Relaxed structures: Fd-3m LiGa(111) on R-3 Zn2SiO4(21-31)

8 cells of LiGa(111) on 1 of Zn2SiO4(21-31), with [10-1] along [1-10-1]; the film is strained by +1.0% and −3.8% in the plane and +0.3% along its normal. The learned potential PET-MAD placed the film on the substrate, for up to three pairs of terminations. DFT then relaxed up to 6 Å on each side of the interface, with the rest of the substrate held and the rest of the film rigid, and the same atoms of each slab alone.

The interface (64 Ga, 64 Li, 120 O, 30 Si and 60 Zn atoms), relaxed in r2SCAN+rVV10:
338
Lattice="8.6096 0 0 0.6978 14.738 0 0 0 48" pbc="T T F"
O 7.141 8.375 6.802
O 7.817 0.298 6.884
Zn 0.173 2.161 7.137
O 1.213 3.754 7.084
O 4.536 7.956 7.169
O 1.685 13.054 7.208
Zn 6.033 0.001 7.313
O 5.34 13.546 7.348
Zn 7.267 10.04 7.371
Zn 2.918 7.164 7.499
O 7.08 3.221 7.617
O 1.406 8.215 7.633
Zn 7.737 5.022 7.815
Si 5.985 7.808 7.788
Si 0.967 14.278 7.929
Zn 2.54 11.674 8.01
O 6.977 11.639 8.136
O 3.179 5.382 8.225
O 6.326 6.253 8.204
O 1.166 0.851 8.294
Si 1.848 4.433 8.414
Si 5.53 12.406 8.444
O 4.32 11.287 8.489
O 5.834 1.226 8.829
O 0.617 5.411 8.905
O 1.19 10.537 8.88
Si 6.517 2.674 9.054
Si 1.399 8.905 9.069
Zn 4.874 5.455 9.244
O 6.031 8.813 9.162
O 8.85 13.689 9.322
Zn 8.43 11.81 9.482
O 2.215 3.345 9.575
O 5.386 3.646 9.709
Zn 4.411 9.733 9.733
O 2.852 8.619 9.804
Zn 0.981 1.905 9.9
O 5.676 13.022 9.957
O 7.785 2.652 10.092
O 8.885 8.294 10.087
Zn 5.361 0.136 10.345
Zn 8.832 6.402 10.496
Zn 3.809 2.963 10.605
Zn 7.222 9.054 10.701
O 4.868 6.451 10.951
O 7.708 10.918 11.046
O 3.837 1.081 11.081
Zn 3.158 7.333 11.217
Zn 9.055 14.152 11.244
O 1.235 0.616 11.303
O 7.311 5.6 11.397
O 1.815 5.985 11.532
O 4.378 10.481 11.614
O 6.723 0.327 11.699
Zn 7.657 3.726 11.716
Zn 5.048 12.319 11.653
Si 2.686 0.438 12.016
Si 6.092 6.483 12.037
O 3.446 3.97 12.221
O 6.654 7.997 12.243
O 3.657 13.584 12.291
Si 7.938 11.569 12.531
O 9.205 12.607 12.478
O 0.8 3.728 12.625
Si 2.067 4.767 12.572
O 6.348 2.752 12.812
O 3.352 8.339 12.86
O 6.559 12.365 12.882
Si 6.622 1.16 13.087
Si 3.913 9.853 13.066
O 2.548 1.247 13.425
Zn 4.952 3.995 13.45
Zn 2.351 12.616 13.382
O 5.649 5.825 13.471
O 8.212 10.373 13.601
O 2.724 10.751 13.743
O 8.049 0.97 13.867
Zn 0.921 2.216 13.862
Zn 6.873 8.998 13.903
O 5.447 0.521 14.016
O 2.291 5.443 14.046
O 5.16 9.877 14.117
Zn 2.771 7.289 14.389
Zn 6.183 13.375 14.492
Zn 1.185 10.063 14.7
Zn 3.899 1.411 14.803
O 4.38 3.257 15.146
O 2.209 13.561 15.075
O 1.223 8.179 15.177
Zn 5.749 6.484 15.33
O 7.231 7.731 15.325
Zn 9.105 14.44 15.289
O 4.644 12.688 15.449
O 7.766 13.065 15.591
O 1.022 2.876 15.721
Zn 1.718 4.705 15.742
O 4.122 7.454 15.767
Zn 5.017 10.822 15.81
Si 8.658 7.54 16.105
Si 3.455 13.586 16.127
O 3.319 0.361 16.332
O 0.809 11.073 16.31
O 0.322 5.948 16.38
Si 4.603 3.934 16.62
O 5.87 4.972 16.567
O 6.773 10.831 16.714
Si 8.039 11.869 16.661
O 8.626 0.704 16.949
O 3.711 9.855 16.901
O 3.224 4.73 16.971
Si 0.578 2.217 17.155
Si 3.984 8.263 17.176
Zn 7.626 4.981 17.471
O 8.52 8.349 17.514
Zn 2.315 11.098 17.539
O 3.011 12.927 17.56
O 4.877 2.738 17.69
O 7.998 3.115 17.832
Zn 3.538 1.363 17.992
O 5.411 8.072 17.956
Zn 6.893 9.319 17.951
O 2.81 7.624 18.105
O 8.263 12.546 18.135
O 1.824 2.242 18.206
Zn 8.743 14.392 18.478
Zn 2.848 5.74 18.581
Zn 6.459 2.428 18.789
Zn 1.262 8.514 18.892
O 7.483 5.926 19.164
O 1.742 10.36 19.235
O 6.497 0.544 19.266
O 3.896 0.096 19.414
Zn 5.77 6.805 19.378
Zn 3.112 13.587 19.419
O 1.309 5.053 19.538
O 4.431 5.43 19.68
O 6.994 9.979 19.81
Zn 7.691 11.808 19.832
Zn 1.682 3.187 19.899
O 1.485 14.556 19.856
Si 8.729 5.95 20.216
Si 6.021 14.643 20.194
O 6.083 3.438 20.399
O 0.681 7.464 20.421
O 6.295 13.051 20.469
Si 1.966 11.036 20.709
O 3.233 12.075 20.657
O 3.438 3.196 20.803
Si 4.704 4.234 20.75
O 0.376 2.219 20.991
O 5.989 7.807 21.039
O 0.587 11.833 21.06
Si 6.556 9.313 21.233
Si 0.657 0.637 21.272
Zn 4.972 12.085 21.548
O 5.205 0.709 21.611
Zn 7.576 3.442 21.634
O 8.281 5.251 21.627
O 2.286 9.866 21.8
O 5.406 10.242 21.957
O 2.082 0.482 22.085
Zn 3.597 1.695 22.061
Zn 0.952 8.472 22.07
O 8.082 0.033 22.221
O 4.916 4.889 22.231
O 7.843 9.35 22.222
Zn 5.33 6.759 22.527
Zn 8.888 12.889 22.621
Zn 3.876 9.588 22.972
Zn 6.49 0.889 23.056
O 4.956 13.079 23.243
O 1.272 7.057 23.324
O 3.811 7.688 23.297
O 6.991 2.756 23.367
Zn 8.37 5.883 23.491
O 1.994 12.475 23.482
Zn 3.237 13.979 23.517
O 6.758 6.934 23.783
O 7.49 12.228 23.823
Zn 4.354 4.119 23.898
Zn 7.63 10.266 23.871
O 4.01 2.168 23.994
Si 2.641 6.996 24.195
Si 6.149 13.036 24.349
O 3.015 5.413 24.498
O 3.51 10.557 24.647
Si 2.086 11.336 24.65
O 6.697 14.561 24.625
O 0.828 10.283 24.665
Si 7.139 3.417 24.853
O 8.36 4.502 24.919
O 6.295 9.366 24.924
O 2.578 0.314 25.234
Si 6.61 7.768 25.184
O 5.737 4.151 25.299
Si 3.5 1.683 25.483
O 2.394 7.721 25.613
O 5.692 12.303 25.716
O 7.475 2.226 25.937
Li 0.76 2.318 25.931
O 8.049 7.567 25.899
Li 8.549 12.246 25.851
O 5.364 7.152 26.02
Zn 5.013 10.417 26.029
O 1.861 12.189 26.031
O 2.548 2.877 26.074
Zn 0.885 8.847 26.174
Zn 2.789 4.951 26.325
Li 8.623 5.868 26.327
Zn 6.521 0.491 26.435
O 4.639 1.387 26.666
Li 3.832 7.827 26.708
Zn 2.815 13.799 26.665
Zn 5.836 5.466 26.763
Li 5.355 13.237 27.222
Li 2.544 11.054 27.393
Li 7.106 3.156 27.582
Li 2.455 3.074 27.889
Li 7.234 10.822 28.152
Ga 7.653 13.469 28.446
Ga 4.942 9.606 28.489
Ga 4.691 1.907 28.648
Ga 2.736 5.737 28.624
Ga 0.764 9.447 28.572
Ga 7.098 5.769 28.766
Ga 0.424 1.991 28.87
Ga 3.175 13.214 28.924
Ga 7.139 8.384 29.336
Ga 0.558 4.521 29.396
Ga 4.868 4.513 29.367
Ga 2.837 8.315 29.389
Ga 0.89 11.958 29.409
Ga 2.518 0.907 29.65
Ga 6.867 0.966 29.588
Ga 5.273 11.944 29.593
Li 4.986 7.075 29.967
Li 0.629 7.069 30.08
Li 5.398 14.37 30.227
Li 2.971 10.741 30.306
Li 1.024 14.357 30.292
Li 7.012 3.425 30.409
Li 2.646 3.414 30.45
Li 7.448 12.888 31.033
Li 0.546 9.623 31.115
Li 5.316 9.608 31.099
Li 2.822 5.903 31.234
Li 4.798 2.101 31.293
Li 7.054 5.874 31.316
Li 0.472 2.095 31.433
Li 3.187 13.229 31.405
Ga 6.887 0.87 32.227
Ga 0.624 4.606 32.192
Ga 4.909 4.567 32.198
Ga 2.956 8.326 32.151
Ga 7.235 8.274 32.208
Ga 0.972 11.975 32.209
Ga 2.625 0.945 32.276
Ga 5.297 11.972 32.251
Ga 2.725 3.388 33.077
Ga 7.03 3.388 33.077
Ga 0.747 7.073 33.077
Ga 5.052 7.073 33.077
Ga 3.074 10.757 33.077
Ga 7.379 10.757 33.077
Ga 1.096 14.442 33.077
Ga 5.401 14.442 33.077
Li 0.519 2.161 33.968
Li 4.824 2.161 33.968
Li 2.846 5.846 33.968
Li 7.151 5.846 33.968
Li 0.868 9.53 33.968
Li 5.173 9.53 33.968
Li 3.195 13.215 33.968
Li 7.5 13.215 33.968
Li 2.612 0.934 34.856
Li 6.917 0.934 34.856
Li 0.634 4.619 34.856
Li 4.939 4.619 34.856
Li 2.961 8.303 34.856
Li 7.266 8.303 34.856
Li 0.983 11.988 34.856
Li 5.288 11.988 34.856
Ga 2.734 3.393 35.748
Ga 7.038 3.393 35.748
Ga 0.756 7.078 35.748
Ga 5.061 7.078 35.748
Ga 3.083 10.762 35.748
Ga 7.387 10.762 35.748
Ga 1.105 14.447 35.748
Ga 5.409 14.447 35.748
Ga 0.545 2.169 36.625
Ga 4.85 2.169 36.625
Ga 2.872 5.854 36.625
Ga 7.177 5.854 36.625
Ga 0.894 9.538 36.625
Ga 5.199 9.538 36.625
Ga 3.221 13.223 36.625
Ga 7.526 13.223 36.625
Li 2.685 0.951 37.517
Li 6.99 0.951 37.517
Li 0.707 4.636 37.517
Li 5.012 4.636 37.517
Li 3.034 8.32 37.517
Li 7.339 8.32 37.517
Li 1.056 12.005 37.517
Li 5.361 12.005 37.517
Li 2.848 3.418 38.471
Li 7.153 3.418 38.471
Li 0.87 7.103 38.471
Li 5.175 7.103 38.471
Li 3.197 10.787 38.471
Li 7.502 10.787 38.471
Li 1.219 14.472 38.471
Li 5.524 14.472 38.471
Ga 0.665 2.196 39.438
Ga 4.97 2.196 39.438
Ga 2.992 5.88 39.438
Ga 7.297 5.88 39.438
Ga 1.014 9.565 39.438
Ga 5.319 9.565 39.438
Ga 3.341 13.249 39.438
Ga 7.646 13.249 39.438
Ga 2.777 0.97 40.165
Ga 7.082 0.97 40.165
Ga 0.799 4.655 40.165
Ga 5.104 4.655 40.165
Ga 3.126 8.339 40.165
Ga 7.431 8.339 40.165
Ga 1.148 12.024 40.165
Ga 5.453 12.024 40.165
Li 2.944 3.434 41.229
Li 7.249 3.434 41.229
Li 0.966 7.118 41.229
Li 5.271 7.118 41.229
Li 3.293 10.803 41.229
Li 7.598 10.803 41.229
Li 1.315 14.487 41.229
Li 5.62 14.487 41.229

The strained slab of Fd-3m LiGa(111) alone (64 Ga and 64 Li atoms), relaxed in r2SCAN+rVV10:
128
Lattice="8.6096 0 0 0.6978 14.738 0 0 0 26.88" pbc="T T F"
Li 2.553 3.346 6.492
Li 6.857 3.345 6.493
Li 0.574 7.03 6.492
Li 4.879 7.03 6.492
Li 2.901 10.714 6.492
Li 7.206 10.715 6.493
Li 0.924 14.399 6.492
Li 5.228 14.399 6.492
Ga 0.38 2.122 7.631
Ga 4.684 2.121 7.631
Ga 2.707 5.806 7.632
Ga 7.011 5.806 7.632
Ga 0.729 9.49 7.631
Ga 5.034 9.491 7.631
Ga 3.056 13.175 7.632
Ga 7.361 13.175 7.632
Ga 2.495 0.925 8.33
Ga 6.8 0.926 8.329
Ga 0.518 4.611 8.329
Ga 4.822 4.61 8.329
Ga 2.845 8.295 8.33
Ga 7.149 8.295 8.33
Ga 0.867 11.979 8.329
Ga 5.172 11.979 8.33
Li 2.641 3.376 9.32
Li 6.947 3.377 9.32
Li 0.664 7.061 9.32
Li 4.968 7.06 9.319
Li 2.99 10.746 9.32
Li 7.296 10.745 9.32
Li 1.012 14.429 9.32
Li 5.318 14.431 9.319
Li 0.486 2.145 10.316
Li 4.791 2.147 10.316
Li 2.813 5.83 10.316
Li 7.118 5.831 10.316
Li 0.835 9.515 10.316
Li 5.14 9.515 10.316
Li 3.163 13.2 10.316
Li 7.466 13.199 10.316
Ga 2.622 0.918 11.225
Ga 6.926 0.917 11.225
Ga 0.644 4.602 11.225
Ga 4.949 4.602 11.225
Ga 2.971 8.286 11.225
Ga 7.276 8.287 11.225
Ga 0.993 11.971 11.225
Ga 5.297 11.971 11.225
Ga 2.748 3.389 12.106
Ga 7.053 3.389 12.106
Ga 0.77 7.074 12.106
Ga 5.075 7.074 12.106
Ga 3.097 10.758 12.106
Ga 7.402 10.758 12.106
Ga 1.119 14.443 12.106
Ga 5.423 14.443 12.106
Li 0.542 2.162 12.997
Li 4.846 2.162 12.997
Li 2.869 5.847 12.997
Li 7.173 5.847 12.997
Li 0.891 9.531 12.997
Li 5.195 9.531 12.997
Li 3.217 13.216 12.997
Li 7.522 13.216 12.997
Li 2.634 0.935 13.886
Li 6.939 0.935 13.886
Li 0.656 4.62 13.886
Li 4.961 4.62 13.886
Li 2.983 8.304 13.886
Li 7.288 8.304 13.886
Li 1.005 11.989 13.886
Li 5.31 11.989 13.886
Ga 2.756 3.394 14.777
Ga 7.061 3.394 14.777
Ga 0.778 7.079 14.777
Ga 5.083 7.079 14.777
Ga 3.105 10.763 14.777
Ga 7.41 10.763 14.777
Ga 1.127 14.447 14.777
Ga 5.432 14.447 14.777
Ga 0.568 2.17 15.654
Ga 4.872 2.17 15.654
Ga 2.895 5.854 15.654
Ga 7.199 5.854 15.654
Ga 0.916 9.539 15.654
Ga 5.221 9.539 15.654
Ga 3.243 13.223 15.654
Ga 7.548 13.223 15.654
Li 2.708 0.952 16.547
Li 7.013 0.952 16.547
Li 0.73 4.636 16.547
Li 5.035 4.636 16.547
Li 3.057 8.321 16.547
Li 7.362 8.321 16.547
Li 1.079 12.005 16.547
Li 5.383 12.005 16.547
Li 2.87 3.419 17.5
Li 7.175 3.419 17.5
Li 0.892 7.103 17.5
Li 5.197 7.103 17.5
Li 3.219 10.788 17.5
Li 7.524 10.788 17.5
Li 1.241 14.472 17.5
Li 5.546 14.472 17.5
Ga 0.688 2.196 18.467
Ga 4.993 2.196 18.467
Ga 3.015 5.881 18.467
Ga 7.32 5.881 18.467
Ga 1.037 9.566 18.467
Ga 5.342 9.566 18.467
Ga 3.364 13.25 18.467
Ga 7.668 13.25 18.467
Ga 2.799 0.971 19.194
Ga 7.104 0.971 19.194
Ga 0.821 4.656 19.194
Ga 5.126 4.656 19.194
Ga 3.148 8.34 19.194
Ga 7.453 8.34 19.194
Ga 1.17 12.025 19.194
Ga 5.475 12.025 19.194
Li 2.967 3.434 20.259
Li 7.272 3.434 20.259
Li 0.989 7.119 20.259
Li 5.294 7.119 20.259
Li 3.316 10.803 20.259
Li 7.621 10.803 20.259
Li 1.338 14.488 20.259
Li 5.642 14.488 20.259
